Relaxed structures: Mg3VNi4

A uniaxial stress strained Mg3VNi4 along [11-20]. Positive strain is tensile. Indices refer to the conventional cell of the ordered crystal (R-3m). On the cubic axes of the simpler crystal in which Mg and V aren't told apart, [11-20] is of the type <110>. The atoms and the rest of the lattice relaxed, so that the only stress is the imposed one.

Mg3VNi4 (R-3m), -0.8% uniaxial strain along [11-20], relaxed in r2SCAN (VASP):
{"group": "C2/m", "cell": {"a": 7.317, "b": 4.176, "c": 7.3, "beta": 109.91}, "sites": [["Mg", "2a", 0, 0, 0], ["Mg", "4i", 0.2476, 0.5, 0.2435], ["Ni", "4i", 0.1166, 0.5, 0.8504], ["Ni", "4i", 0.1312, 0, 0.3944], ["V", "2d", 0, 0.5, 0.5]]}

Mg3VNi4 (R-3m), -0.8% uniaxial strain along [11-20], relaxed in PBEsol (VASP):
{"group": "C2/m", "cell": {"a": 7.312, "b": 4.173, "c": 7.285, "beta": 109.95}, "sites": [["Mg", "2a", 0, 0, 0], ["Mg", "4i", 0.2477, 0.5, 0.2437], ["Ni", "4i", 0.1158, 0.5, 0.8483], ["Ni", "4i", 0.1311, 0, 0.3942], ["V", "2d", 0, 0.5, 0.5]]}

Mg3VNi4 (R-3m), -1.6% uniaxial strain along [11-20], relaxed in r2SCAN (VASP):
{"group": "C2/m", "cell": {"a": 7.345, "b": 4.143, "c": 7.331, "beta": 110.33}, "sites": [["Mg", "2a", 0, 0, 0], ["Mg", "4i", 0.2475, 0.5, 0.2436], ["Ni", "4i", 0.1166, 0.5, 0.8507], ["Ni", "4i", 0.1309, 0, 0.3945], ["V", "2d", 0, 0.5, 0.5]]}

Mg3VNi4 (R-3m), -1.6% uniaxial strain along [11-20], relaxed in PBEsol (VASP):
{"group": "C2/m", "cell": {"a": 7.34, "b": 4.139, "c": 7.317, "beta": 110.38}, "sites": [["Mg", "2a", 0, 0, 0], ["Mg", "4i", 0.2476, 0.5, 0.2438], ["Ni", "4i", 0.1156, 0.5, 0.8485], ["Ni", "4i", 0.1308, 0, 0.3943], ["V", "2d", 0, 0.5, 0.5]]}

Mg3VNi4 (R-3m), -2.4% uniaxial strain along [11-20], relaxed in r2SCAN (VASP):
{"group": "C2/m", "cell": {"a": 7.376, "b": 4.109, "c": 7.365, "beta": 110.79}, "sites": [["Mg", "2a", 0, 0, 0], ["Mg", "4i", 0.2474, 0.5, 0.2438], ["Ni", "4i", 0.1165, 0.5, 0.851], ["Ni", "4i", 0.1307, 0, 0.3946], ["V", "2d", 0, 0.5, 0.5]]}

Mg3VNi4 (R-3m), -2.4% uniaxial strain along [11-20], relaxed in PBEsol (VASP):
{"group": "C2/m", "cell": {"a": 7.372, "b": 4.105, "c": 7.351, "beta": 110.84}, "sites": [["Mg", "2a", 0, 0, 0], ["Mg", "4i", 0.2475, 0.5, 0.2439], ["Ni", "4i", 0.1154, 0.5, 0.8488], ["Ni", "4i", 0.1306, 0, 0.3944], ["V", "2d", 0, 0.5, 0.5]]}

Mg3VNi4 (R-3m), -2.4% uniaxial strain along [11-20], other dimensions held, relaxed in r2SCAN (VASP):
{"group": "C2/m", "cell": {"a": 7.292, "b": 4.109, "c": 7.272, "beta": 109.53}, "sites": [["Mg", "2a", 0, 0, 0], ["Mg", "4i", 0.2474, 0.5, 0.2435], ["Ni", "4i", 0.1166, 0.5, 0.8521], ["Ni", "4i", 0.1307, 0, 0.3943], ["V", "2d", 0, 0.5, 0.5]]}

Mg3VNi4 (R-3m), -2.4% uniaxial strain along [11-20], other dimensions held, relaxed in PBEsol (VASP):
{"group": "C2/m", "cell": {"a": 7.285, "b": 4.105, "c": 7.256, "beta": 109.55}, "sites": [["Mg", "2a", 0, 0, 0], ["Mg", "4i", 0.2475, 0.5, 0.2437], ["Ni", "4i", 0.1157, 0.5, 0.8502], ["Ni", "4i", 0.1304, 0, 0.3941], ["V", "2d", 0, 0.5, 0.5]]}
